Relaxed structures from a DFT study of the reaction Si-CH3 + HCl → Si-Cl + CH4 of one molecule with one Si-CH3 bond in porous organosilicate glass (SiCOH) with two methyl groups to three Si (modelled as Si27C18O45H54)

They can include metastable forms, forms that only their symmetry keeps from distorting, and reference structures, such as a clean host or a free molecule. Many lattices were held, and may come from another functional. Learned potentials proposed many of the starting structures, and made any amorphous part.

A cell of the film with the gas or its products, at a minimum along the reaction's path (18 C, 1 Cl, 55 H, 45 O and 27 Si atoms), relaxed in r2SCAN+rVV10:
146
Lattice="13.1147 -0.3886 -0.0922 -0.3884 13.3201 0.3641 -0.1153 0.3827 12.5071" pbc="T T T"
C 11.546 3.356 0.019
O 3.087 1.052 0.165
O 9.381 12.966 0.305
H 11.397 9.752 0.438
C 10.459 10.313 0.362
Si 10.763 12.129 0.439
O 0.86 5.124 0.661
Si 2.028 11.069 0.67
Si 7.917 13.024 1.01
O 8.028 1.234 1.127
H 11.458 3.01 1.054
Si 2.305 5.695 1.133
H 9.807 9.999 1.185
O 1.707 9.617 1.273
H 6.424 3.812 1.53
H 8.123 4.31 1.476
Si 3.118 0.378 1.626
H 3.463 3.592 1.622
O 2.482 12.097 1.839
O 11.497 12.529 1.842
O 2.018 7.071 1.929
C 7.365 3.812 2.088
C 3.197 4.488 2.193
O 4.566 0.622 2.281
O 7.958 12.049 2.319
H 4.508 8.834 2.363
Si 7.879 2.096 2.494
Si 2.087 8.583 2.473
O 1.991 1.068 2.553
H 4.119 4.918 2.597
H 6.746 9.249 2.691
H 2.563 4.169 3.028
H 7.22 4.405 2.997
C 3.755 8.956 3.149
O 12.623 10.581 3.19
O 9.292 2.072 3.298
Si 11.801 11.977 3.323
Si 5.564 0.315 3.517
O 6.775 1.377 3.464
H 3.827 9.984 3.52
O 0.917 8.738 3.595
C 7.193 9.638 3.608
H 8.226 9.273 3.66
Si 7.221 11.472 3.65
O 5.719 12.115 3.731
O 13.048 -0.263 3.796
H 11.318 6.322 3.937
Si 1.209 1.107 3.964
H 4.018 8.276 3.967
O 10.45 11.698 4.153
O 0.69 2.602 4.302
Si 0.206 9.976 4.35
H 6.646 9.228 4.463
H 9.871 7.007 4.704
Si 9.876 2.03 4.816
O 11.292 2.822 4.805
O 4.808 0.5 4.926
H 2.711 6.172 4.933
C 10.828 6.511 4.897
O 8.008 11.977 4.984
O 2.18 0.641 5.16
O 1.325 10.83 5.154
O 10.176 0.499 5.268
O 12.215 8.986 5.267
Si 12.801 2.757 5.392
H 10.63 5.539 5.359
Si 9.558 12.229 5.412
H 8.502 3.861 5.718
O 0.103 4.672 5.824
Si 3.556 0.267 5.927
H 3.052 4.755 5.928
H 7.746 2.284 6.004
C 8.7 2.82 5.996
C 2.684 5.787 5.959
Si 11.895 7.551 5.969
H 2.403 8.437 6.281
O 0.219 7.229 6.376
Si 0.958 5.798 6.604
H 3.373 6.374 6.57
H 3.931 9.272 6.604
Si 2.015 10.805 6.627
H 12.716 0.654 6.695
O 3.094 12.015 6.702
H 9.853 10.251 6.833
C 12.921 1.709 6.906
C 2.879 9.2 6.9
H 9.103 2.816 7.014
C 9.999 11.329 6.95
H 3.729 2.358 7.216
H 11.055 11.49 7.196
C 3.764 1.287 7.439
H 0.805 2.163 7.443
O 11.153 7.876 7.379
H 12.203 2.044 7.663
O 0.816 11.065 7.702
H 9.398 11.674 7.798
H 4.727 1.079 7.918
H 2.826 8.859 7.938
H 2.971 1.065 8.162
O 0.958 5.492 8.207
H 4.686 10.283 8.805
H 4.667 7.241 8.987
Si 11.487 7.973 8.967
Si 0.432 10.789 9.245
O 12.415 9.271 9.261
O 12.307 6.637 9.396
H 4.375 11.932 9.353
H 4.303 5.574 9.454
H 2.538 3.542 9.589
Si 0.531 6.145 9.628
H 9.36 8.976 9.647
H 9.29 7.209 9.72
C 4.564 10.909 9.693
C 4.521 6.573 9.843
C 9.923 8.078 9.92
O -0.127 12.157 9.903
H 3.936 2.542 10.042
O 1.762 10.304 10.024
O 1.728 7.107 10.157
H 5.508 10.905 10.245
C 3.101 3.13 10.433
H 5.466 6.527 10.394
O 0.255 4.931 10.645
O 1.282 0.944 10.692
Si 3.198 10.321 10.767
Si 3.163 7.203 10.912
H 3.518 3.963 11.01
H 10.119 8.114 10.995
H 6.889 0.165 11.072
O 3.485 8.78 11.265
Si -0.045 12.97 11.298
Si 2.032 2.124 11.533
O 11.598 13.005 11.709
H 10.983 2.976 11.881
H 9.853 10.425 11.929
H 6.676 11.826 12.044
H 5.152 8.781 12.056
O 3.106 11.283 12.081
Si 0.073 4.404 12.18
O 0.914 3.016 12.292
O 3.103 6.396 12.316
C 6.501 12.866 12.339
H 10.851 4.661 12.424
O 0.589 12.015 12.446
Cl 6.384 8.771 12.486
H 5.504 12.92 12.789

A cell of the film with the gas or its products, at a minimum along the reaction's path (18 C, 1 Cl, 55 H, 45 O and 27 Si atoms), relaxed in r2SCAN+rVV10:
146
Lattice="13.1147 -0.3886 -0.0922 -0.3884 13.3201 0.3641 -0.1153 0.3827 12.5071" pbc="T T T"
C 11.257 2.984 0.343
H 10.715 3.934 0.392
Si 10.772 11.705 0.436
C 10.127 10.001 0.711
H 10.946 9.277 0.79
Si 2.115 10.824 0.774
O 8.375 1.283 0.941
O 0.621 4.634 0.93
Si 8.096 13.035 0.885
H 6.598 3.818 1.16
H 8.289 4.35 1.156
H 11.24 2.536 1.341
Si 1.996 5.377 1.347
Si 3.112 0.283 1.453
O 1.652 9.483 1.509
H 9.571 9.978 1.653
O 11.706 12.124 1.71
C 7.516 3.861 1.756
O 1.575 6.864 1.849
O 2.516 11.988 1.821
O 4.633 0.598 1.897
H 4.412 8.034 2.157
O 7.985 12.108 2.219
Si 8.035 2.172 2.256
H 3.218 3.475 2.297
H 6.584 9.385 2.436
O 2.075 1.005 2.46
Si 1.994 8.265 2.526
C 2.931 4.473 2.645
H 7.322 4.485 2.634
H 3.846 5.014 2.909
C 3.772 8.303 3.004
O 6.835 1.438 3.084
Si 5.601 0.412 3.185
O 9.336 2.217 3.224
H 4.051 9.312 3.33
O 12.746 10.345 3.342
Si 11.916 11.732 3.261
H 8.064 9.225 3.396
C 7.067 9.678 3.372
H 2.32 4.346 3.544
Si 7.213 11.503 3.513
O 5.74 12.2 3.604
Si 1.229 1.006 3.837
H 3.987 7.612 3.826
O 1.029 8.511 3.812
H 11.554 6.531 3.954
O 10.5 11.545 4.012
O -0.384 13.287 4.104
O 0.622 2.469 4.163
H 6.49 9.258 4.2
O 4.779 0.763 4.516
Si 0.448 9.85 4.513
Si 9.916 2.004 4.727
H 10.106 7.221 4.717
O 11.311 2.833 4.832
C 11.023 6.652 4.903
O 8.049 11.9 4.853
O 10.262 0.436 4.977
O 2.186 0.571 5.055
O 1.671 10.743 5.09
Si 9.611 12.161 5.238
Si 12.847 2.647 5.33
H 10.745 5.652 5.252
O 12.574 8.974 5.603
Si 3.684 0.418 5.655
O 0.312 4.506 5.789
H 7.756 2.058 5.88
H 8.496 3.667 5.852
H 3.119 5.755 5.856
C 8.703 2.599 5.978
H 4.211 9.198 5.987
Si 12.095 7.503 6.126
H 3.858 2.639 6.522
O 0.331 7.032 6.54
Si 2.495 10.873 6.493
O 3.461 12.179 6.452
H 12.637 0.515 6.566
C 12.952 1.536 6.801
H 2.825 8.488 6.832
C 3.49 9.358 6.795
H 9.88 10.263 6.771
C 10.047 11.344 6.824
Si 0.893 5.549 6.884
C 2.732 5.558 6.861
C 3.927 1.65 6.989
H 9.078 2.448 6.996
H 11.107 11.498 7.061
H 3.124 4.593 7.196
H 0.86 1.874 7.28
H 4.911 1.568 7.455
H 3.124 6.323 7.537
O 11.296 7.748 7.526
H 12.314 1.913 7.608
H 4.043 9.418 7.737
O 1.377 11.107 7.654
H 9.454 11.745 7.652
H 3.166 1.582 7.768
O 0.355 5.122 8.371
Si 11.854 7.997 9.036
O 0.154 9.193 9.023
Si 0.977 10.567 9.11
H 4.483 12.56 9.263
H 4.638 6.917 9.368
H 1.906 3.346 9.48
H 10.415 9.891 9.617
H 4.853 0.824 9.711
O 12.192 6.563 9.724
H 3.441 2.528 9.849
Si 0.222 5.812 9.835
O 0.07 11.691 9.829
H 2.933 13.285 9.754
H 4.477 5.242 9.913
O 2.352 10.303 9.929
C 10.621 8.903 10.039
C 3.985 13.167 10.021
H 9.681 8.347 10.104
C 4.495 6.282 10.248
O 1.647 6.483 10.217
C 2.561 3.005 10.287
Cl 5.26 9.827 10.371
O 0.992 0.651 10.619
H 7.149 0.27 10.91
H 2.898 3.877 10.854
O -0.199 4.686 10.897
H 5.366 6.42 10.896
H 4.064 12.685 10.992
Si 2.953 6.737 11.143
H 11.003 9.044 11.054
Si 3.351 9.813 11.083
Si -0.029 12.508 11.216
Si 1.694 1.87 11.436
O 2.995 8.32 11.553
O 11.549 12.206 11.587
H 6.682 11.943 11.916
H 10.603 2.696 12.174
C 6.66 13.002 12.191
O 0.558 2.624 12.31
Si 12.861 3.643 12.3
O 3.285 10.823 12.346
H 9.338 10.061 12.419
O 0.791 11.703 12.351
O 2.782 1.235 12.473
O 2.828 5.894 12.523
H 5.675 13.217 12.62
O 9.453 13.159 12.76

A cell of the film after the reaction, with the volatile product taken out (17 C, 1 Cl, 51 H, 45 O and 27 Si atoms), relaxed in r2SCAN+rVV10:
141
Lattice="13.1147 -0.3886 -0.0922 -0.3884 13.3201 0.3641 -0.1153 0.3827 12.5071" pbc="T T T"
O 3.125 0.928 0.188
H 5.691 12.577 0.312
O 9.461 12.969 0.33
H 11.415 9.715 0.432
C 10.486 10.29 0.354
Si 10.821 12.098 0.471
O 0.898 5.045 0.577
Si 2.056 10.99 0.743
H 11.501 2.929 0.944
Si 7.993 13.044 1.022
O 8.118 1.257 1.14
Si 2.337 5.583 1.109
H 9.822 9.968 1.164
O 1.707 9.534 1.317
H 3.482 3.482 1.624
H 6.548 3.846 1.624
H 8.259 4.313 1.635
Si 3.138 0.295 1.665
O 2.042 6.966 1.891
O 2.516 12.006 1.916
O 11.554 12.442 1.889
C 7.476 3.802 2.204
C 3.163 4.358 2.2
O 4.577 0.573 2.324
O 8.027 12.07 2.332
H 4.469 8.812 2.41
H 6.766 9.299 2.415
Si 7.952 2.06 2.542
Si 2.067 8.457 2.487
O 1.99 0.983 2.567
H 4.05 4.787 2.677
H 2.481 4.009 2.982
H 7.32 4.354 3.137
C 3.716 8.842 3.205
O 12.634 10.436 3.203
O 9.344 1.975 3.374
H 8.211 9.183 3.43
C 7.191 9.58 3.383
Si 11.842 11.846 3.358
Si 5.611 0.258 3.527
O 6.816 1.322 3.455
O 0.861 8.551 3.573
Si 7.255 11.403 3.599
H 3.75 9.841 3.653
O 5.763 12.061 3.701
Si 1.244 0.977 4.001
H 11.18 6.025 4.041
H 4.01 8.108 3.963
H 6.603 9.099 4.17
O 10.482 11.573 4.171
O -0.39 13.276 4.312
O 0.688 2.452 4.359
Si 0.147 9.772 4.354
H 2.638 6.112 4.778
Si 9.884 1.878 4.906
O 11.304 2.657 4.949
H 9.765 6.727 4.854
O 4.896 0.435 4.957
C 10.741 6.258 5.017
O 8.029 11.778 4.98
O 2.262 0.525 5.162
O 12.088 8.777 5.189
O 1.252 10.556 5.23
O 10.157 0.331 5.316
Si 9.569 12.062 5.43
Si 12.834 2.606 5.475
H 10.59 5.308 5.539
H 8.502 3.688 5.841
H 3.078 4.708 5.753
C 2.683 5.729 5.803
Si 3.631 0.081 5.909
O 0.13 4.529 5.865
H 7.721 2.109 6.036
Si 11.844 7.369 5.974
C 8.681 2.634 6.08
H 3.274 8.602 6.197
O 0.202 7.103 6.329
H 3.385 6.337 6.376
Si 1.001 5.703 6.549
O 3.195 11.79 6.481
Si 2.048 10.656 6.638
H 12.798 0.512 6.79
H 9.879 10.073 6.835
C 10.01 11.152 6.962
C -0.1 1.956 7.082
H 9.051 2.581 7.109
C 2.854 9.066 7.094
H 11.061 11.328 7.218
H 3.789 2.038 7.38
O 11.174 7.74 7.409
C 3.806 0.951 7.515
H 0.918 2.017 7.482
H 2.148 8.361 7.541
H 12.332 1.907 7.777
H 3.671 9.242 7.798
O 0.958 11.142 7.755
H 9.396 11.483 7.806
H 4.753 0.684 7.995
H 2.993 0.681 8.197
O 1.108 5.443 8.156
H 4.777 7.189 9.032
Si 11.611 7.875 8.969
O 12.576 9.166 9.16
Si 0.524 10.75 9.257
O 12.443 6.544 9.38
H 2.681 3.419 9.595
H 4.529 5.519 9.562
Si 0.663 6.042 9.592
H 9.527 8.908 9.728
Cl 4.764 10.867 9.733
C 4.675 6.545 9.911
H 9.472 7.146 9.891
C 10.111 8.027 10.012
O -0.129 12.045 9.968
H 4.043 2.372 10.052
O 1.847 10.285 10.066
O 1.856 6.975 10.165
C 3.227 2.989 10.44
H 5.617 6.586 10.467
O 0.363 4.792 10.559
O 1.363 0.841 10.679
Si 3.222 10.21 10.888
H 3.667 3.808 11.02
Si 3.271 7.114 10.952
H 6.938 0.24 11.107
H 10.372 8.116 11.07
O 3.492 8.69 11.332
Si 0.011 12.898 11.334
Si 2.118 2.014 11.527
H 11.081 2.826 11.779
O 11.674 12.981 11.76
H 9.889 10.426 11.91
H 6.721 11.885 12.006
Si 0.147 4.299 12.102
O 3.156 11.191 12.172
O 1.002 2.926 12.264
H 10.904 4.528 12.253
O 3.197 6.272 12.337
C 11.497 3.621 12.407
C 6.565 12.912 12.352
O 0.644 11.955 12.494

A cell of the film after the reaction, with the volatile product taken out (17 C, 1 Cl, 51 H, 45 O and 27 Si atoms), relaxed in r2SCAN+rVV10:
141
Lattice="13.1147 -0.3886 -0.0922 -0.3884 13.3201 0.3641 -0.1153 0.3827 12.5071" pbc="T T T"
C 11.528 3.129 0.026
O 3.088 0.893 0.15
O 9.469 12.946 0.327
H 11.34 9.646 0.447
C 10.422 10.245 0.438
Si 10.809 12.046 0.473
O 0.821 4.922 0.678
Si 2.065 10.95 0.738
Si 7.995 13.05 1.004
O 8.139 1.273 1.097
H 11.455 2.78 1.062
Si 2.256 5.517 1.152
O 1.704 9.507 1.332
H 9.83 9.968 1.318
Si 3.134 0.273 1.633
H 6.613 3.899 1.576
H 8.336 4.321 1.584
H 3.419 3.447 1.753
O 1.936 6.927 1.876
O 2.524 11.982 1.897
O 11.577 12.416 1.866
C 7.541 3.832 2.154
O 4.581 0.574 2.266
C 3.138 4.366 2.279
H 4.472 8.604 2.324
O 8.003 12.096 2.328
H 6.703 9.343 2.437
O 1.995 0.956 2.549
Si 7.975 2.081 2.497
Si 2.058 8.409 2.481
H 4.054 4.821 2.673
H 2.497 4.082 3.12
H 7.401 4.388 3.087
C 3.748 8.71 3.14
O 12.664 10.437 3.214
O 9.358 1.965 3.341
Si 11.853 11.839 3.345
O 6.811 1.367 3.394
H 8.173 9.206 3.416
C 7.156 9.615 3.395
Si 5.605 0.306 3.49
O 0.899 8.558 3.614
H 3.858 9.719 3.553
Si 7.241 11.438 3.606
O 5.754 12.102 3.726
H 11.362 6.205 3.932
H 4.02 7.986 3.914
Si 1.242 0.98 3.977
O 10.485 11.562 4.146
H 6.582 9.14 4.194
O 0.691 2.464 4.307
O -0.4 13.287 4.298
Si 0.226 9.815 4.374
H 9.899 6.85 4.704
O 4.877 0.537 4.908
Si 9.908 1.884 4.871
O 11.317 2.684 4.909
C 10.862 6.366 4.893
H 2.767 6.08 5.002
O 8.037 11.814 4.973
O 2.246 0.541 5.156
O 1.37 10.631 5.17
O 10.203 0.34 5.282
H 10.679 5.382 5.335
O 12.217 8.855 5.291
Si 12.852 2.638 5.426
Si 9.585 12.072 5.408
H 8.53 3.692 5.804
O 0.166 4.563 5.791
Si 3.641 0.159 5.889
H 7.744 2.116 6.002
C 8.705 2.638 6.045
H 3.136 4.692 6.029
C 2.729 5.709 6.032
Si 11.911 7.409 5.981
H 3.423 8.696 6.149
O 0.242 7.109 6.399
O 3.259 11.872 6.498
Si 0.986 5.679 6.622
Si 2.131 10.713 6.602
H 3.377 6.334 6.651
H 12.807 0.569 6.78
H 9.888 10.075 6.797
C 10.016 11.153 6.938
C -0.075 2.014 7.049
C 2.947 9.124 7.037
H 9.076 2.587 7.074
H 11.064 11.329 7.207
H 3.795 2.138 7.344
H 0.949 2.07 7.435
O 11.161 7.716 7.392
H 2.223 8.397 7.418
C 3.809 1.052 7.482
H 12.372 1.992 7.745
O 1.004 11.15 7.705
H 3.719 9.284 7.793
H 9.391 11.472 7.779
H 4.752 0.784 7.971
H 2.991 0.784 8.16
O 0.931 5.332 8.217
Si 11.61 7.882 8.948
H 4.685 7.178 9.078
O 12.705 9.073 9.075
Si 0.589 10.712 9.2
O 12.315 6.5 9.429
H 4.414 5.486 9.524
H 2.546 3.413 9.587
Si 0.522 5.976 9.647
H 9.69 9.195 9.693
H 9.368 7.459 9.829
Cl 4.899 10.65 9.844
C 4.564 6.493 9.924
O -0.12 11.958 9.943
H 3.944 2.404 10.021
C 10.129 8.232 9.972
O 1.939 10.297 9.991
O 1.743 6.903 10.177
C 3.113 2.991 10.423
H 5.498 6.499 10.494
O 0.214 4.757 10.649
O 1.316 0.785 10.652
Si 3.242 10.129 10.907
H 3.532 3.816 11.01
Si 3.154 7.033 10.974
H 10.386 8.268 11.034
H 6.979 0.213 11.062
Si -0.003 12.817 11.307
O 3.371 8.601 11.386
Si 2.046 1.968 11.509
O 11.646 12.86 11.726
H 10.969 2.743 11.892
H 6.703 11.873 12.024
H 9.729 10.365 12.053
Si 0.048 4.21 12.179
O 3.168 11.131 12.175
O 0.909 2.834 12.27
O 3.081 6.169 12.345
C 6.573 12.916 12.33
H 10.817 4.426 12.439
O 0.655 11.901 12.473
H 5.577 13.008 12.778

A cell of the film after the gas was taken out (18 C, 54 H, 45 O and 27 Si atoms), relaxed in r2SCAN+rVV10:
144
Lattice="13.1147 -0.3886 -0.0922 -0.3884 13.3201 0.3641 -0.1153 0.3827 12.5071" pbc="T T T"
O 3.087 1.038 0.165
C 10.509 10.357 0.336
O 9.41 13.007 0.31
H 11.454 9.81 0.416
Si 10.797 12.175 0.433
O 0.811 5.103 0.642
Si 2.007 11.072 0.671
Si 7.943 13.062 1.005
O 8.028 1.272 1.102
H 11.454 2.936 1.051
Si 2.248 5.679 1.134
H 9.856 10.023 1.151
O 1.639 9.628 1.271
H 6.38 3.816 1.544
H 8.075 4.336 1.496
Si 3.106 0.37 1.628
H 3.405 3.59 1.682
O 11.53 12.556 1.842
O 1.94 7.069 1.898
O 2.45 12.092 1.852
C 7.322 3.822 2.102
C 3.114 4.49 2.236
O 4.559 0.602 2.28
H 4.456 8.806 2.286
O 7.984 12.107 2.327
Si 2.038 8.576 2.447
Si 7.864 2.109 2.485
H 6.753 9.329 2.479
O 1.99 1.075 2.557
H 4.022 4.93 2.662
H 7.171 4.401 3.019
H 2.46 4.174 3.055
C 3.724 8.932 3.091
O 12.625 10.587 3.194
O 9.275 2.096 3.288
Si 11.813 11.987 3.322
O 6.774 1.36 3.448
C 7.178 9.633 3.44
Si 5.563 0.299 3.51
H 8.201 9.244 3.494
H 3.811 9.958 3.463
O 0.899 8.732 3.6
Si 7.227 11.461 3.615
O 5.726 12.101 3.716
O 13.058 -0.266 3.815
H 3.997 8.248 3.901
Si 1.215 1.11 3.972
H 11.289 6.353 3.958
O 10.45 11.71 4.129
H 6.592 9.164 4.236
O 0.688 2.602 4.306
Si 0.208 9.981 4.355
H 9.854 7.043 4.743
Si 9.852 2.024 4.809
O 11.282 2.787 4.802
O 4.818 0.48 4.924
C 10.809 6.541 4.924
H 2.713 6.173 4.957
O 8.008 11.874 4.981
O 1.338 10.827 5.15
O 10.105 0.482 5.247
O 2.194 0.651 5.164
O 12.217 9.004 5.282
Si 12.793 2.761 5.386
H 10.611 5.568 5.384
Si 9.55 12.204 5.397
H 8.513 3.876 5.722
O 0.073 4.69 5.782
Si 3.567 0.265 5.932
H 3.034 4.745 5.943
H 7.725 2.312 5.996
C 8.691 2.829 5.992
C 2.668 5.777 5.978
Si 11.896 7.571 5.987
H 2.403 8.436 6.299
O 0.215 7.235 6.382
Si 0.932 5.791 6.595
H 3.348 6.357 6.608
H 3.926 9.275 6.636
Si 2.011 10.808 6.632
H 12.719 0.682 6.727
O 3.092 12.016 6.713
H 9.907 10.247 6.833
C 12.928 1.74 6.917
C 2.871 9.203 6.92
C 10.035 11.328 6.935
H 9.091 2.809 7.011
H 3.761 2.361 7.211
H 11.093 11.511 7.159
C 3.789 1.29 7.438
H 0.818 2.199 7.442
O 11.169 7.898 7.404
H 12.221 2.091 7.678
O 0.797 11.076 7.689
H 9.445 11.673 7.79
H 4.751 1.075 7.915
H 2.809 8.867 7.96
H 2.996 1.077 8.164
O 0.902 5.446 8.189
H 4.724 10.212 8.87
Si 11.518 7.982 8.991
H 4.709 7.272 9.057
Si 0.445 10.816 9.243
O 12.456 9.27 9.289
O 12.322 6.636 9.412
H 4.471 11.867 9.429
H 4.406 5.595 9.531
H 2.571 3.567 9.608
Si 0.521 6.102 9.622
H 9.321 7.228 9.748
H 9.398 8.997 9.673
C 4.615 10.834 9.762
C 4.57 6.605 9.916
C 9.957 8.097 9.948
O -0.151 12.178 9.887
O 1.797 10.387 10.005
H 3.966 2.563 10.057
O 1.755 7.016 10.136
H 5.552 10.79 10.325
C 3.129 3.146 10.451
H 5.502 6.604 10.49
O 0.211 4.886 10.628
O 1.316 0.954 10.656
Si 3.203 10.296 10.806
Si 3.157 7.188 10.945
H 3.54 3.973 11.041
H 10.156 8.133 11.023
H 6.908 0.161 11.066
O 3.373 8.759 11.304
Si -0.032 12.999 11.275
Si 2.05 2.124 11.526
O 11.624 13.067 11.705
H 10.975 2.89 11.881
H 9.919 10.47 11.894
H 6.741 11.834 12.039
O 3.108 11.27 12.116
Si 0.046 4.365 12.167
O 0.919 2.998 12.286
O 3.077 6.353 12.336
C 6.538 12.868 12.336
H 10.813 4.574 12.421
O 0.591 12.038 12.423
C 11.412 3.663 12.52
H 5.539 12.897 12.785

A cell of the film with the gas or its products, at a minimum along the reaction's path (18 C, 1 Cl, 55 H, 45 O and 27 Si atoms), relaxed in r2SCAN+rVV10:
146
Lattice="13.2797 -0.2623 0.3669 -0.2554 13.3476 0.0317 0.3638 0.0324 12.6453" pbc="T T T"
Si 6.649 3.294 0.311
O 10.109 1.525 0.401
O 3.341 0.481 0.466
O 8.239 3.365 0.585
O 4.225 6.518 0.59
O 5.017 9.011 0.643
Si 3.718 8.045 0.696
O 6.674 11.023 0.72
Si 11.996 4.598 1.024
Si 12.053 12.286 0.967
Si 7.401 12.422 1.014
O 11.685 8.257 1.23
Si 9.526 2.713 1.315
O 6.561 0.171 1.449
H 1.308 2.495 1.373
O 10.654 3.833 1.53
O 5.918 2.709 1.636
H 12.507 1.258 1.655
O 11.976 10.84 1.684
H 2.848 3.259 1.771
H 0.633 5.888 1.783
Si 3.013 0.846 2.013
O 0.577 9.38 2.048
C 2.153 2.465 2.067
O 2.92 8.206 2.079
C 12.348 0.301 2.161
Si 12.272 9.364 2.249
O 8.493 12.219 2.191
Si 5.931 1.298 2.426
C 12.987 5.138 2.475
H 11.387 0.359 2.683
O 4.429 0.918 2.836
O 9.117 2.114 2.759
O 1.923 12.996 2.751
H 13.143 0.147 2.893
Si 1.881 9.079 2.968
H 1.787 2.691 3.073
H 13.259 4.29 3.111
H 12.416 5.853 3.077
O 2.607 10.493 3.332
O 11.538 9.165 3.676
O 6.803 1.408 3.786
Si 8.52 11.946 3.794
H 6.887 10.127 3.903
Si 2.077 11.9 3.949
H 6.09 11.695 4.013
Si 8.395 1.573 4.103
H 1.002 7.176 4.247
O 9.831 11.096 4.158
C 6.967 11.127 4.342
O 8.962 0.076 4.481
C 1.439 8.149 4.492
O 0.576 11.643 4.517
H 11.667 0.058 4.832
Si 10.667 9.88 4.847
H 8.87 8.21 4.929
H 4.235 12.537 4.952
H 2.325 7.977 5.112
H 0.709 8.711 5.083
H 8.264 3.68 5.329
C 3.199 12.474 5.29
H 6.919 11.032 5.431
C 8.684 2.689 5.524
H 3.167 0.121 5.613
H 13.077 0.793 5.606
C 12.287 0.042 5.73
H 9.756 2.807 5.711
C 9.559 8.658 5.651
O 11.657 10.529 5.96
Si 12.761 11.718 6.037
H 10.142 7.852 6.106
H 3.147 11.784 6.139
H 8.909 12.956 6.304
H 8.22 2.293 6.433
H 8.972 9.137 6.441
H 11.669 0.332 6.581
O 0.213 11.91 7.124
H 1.887 1.357 7.414
Cl 8.95 12.423 7.491
H 10.256 1.937 7.94
H 11.758 2.876 7.851
H 3.024 3.823 8.035
H 2.979 0.161 8.142
C 2.023 0.68 8.265
H 6.294 0.844 8.285
Si 0.358 12.852 8.44
C 11.015 2.454 8.535
H 4.457 4.745 8.494
H 7.028 2.416 8.652
H 0.343 4.702 8.68
C 3.441 4.48 8.805
H 2.846 5.398 8.821
O 12.497 0.058 8.942
H 1.153 8.837 8.902
C 6.815 1.42 9.055
H 10.52 3.278 9.059
H 2.841 9.301 9.132
H 2.092 1.281 9.176
H 2.385 7.592 9.179
H 7.772 0.929 9.259
C 2.065 8.6 9.46
Si 11.745 1.257 9.726
O 0.56 11.874 9.723
H 6.252 5.958 9.864
H 0.59 5.83 10.03
C 13.326 4.674 10.074
H 12.261 4.925 10.072
H 4.992 7.175 10.146
H 11.462 7.603 10.2
H 5.364 9.787 10.222
O 4.413 2.321 10.331
H 6.407 11.218 10.343
Si 3.454 3.622 10.44
O 10.523 0.62 10.595
Si 5.828 1.566 10.592
C 5.799 6.608 10.62
O 12.824 1.945 10.735
H 7.074 9.611 10.655
Si 0.377 3.519 10.845
C 6.188 10.24 10.784
O 1.96 3.137 10.852
H 6.567 7.317 10.944
H 11.575 9.203 10.954
O 2.754 12.418 11.042
C 11.306 8.156 11.132
O 5.447 0.091 11.171
Si 1.259 11.805 11.176
Si 1.778 8.752 11.274
H 10.239 8.122 11.374
O 4.031 4.585 11.614
O 1.298 10.26 11.64
O 6.711 2.382 11.686
O 0.622 7.729 11.779
Si 3.965 12.801 12.046
Si 10.301 0.228 12.141
Si 5.202 5.621 12.057
O 3.155 8.419 12.058
O 0.456 12.644 12.291
O 8.542 12.988 12.343
Si 12.304 7.454 12.507
Si 5.762 10.443 12.563
O 11.119 12.466 12.635
O 13.219 3.609 12.736
O 6.463 4.809 12.681
O 11.895 5.904 12.768
O 4.492 11.448 12.755
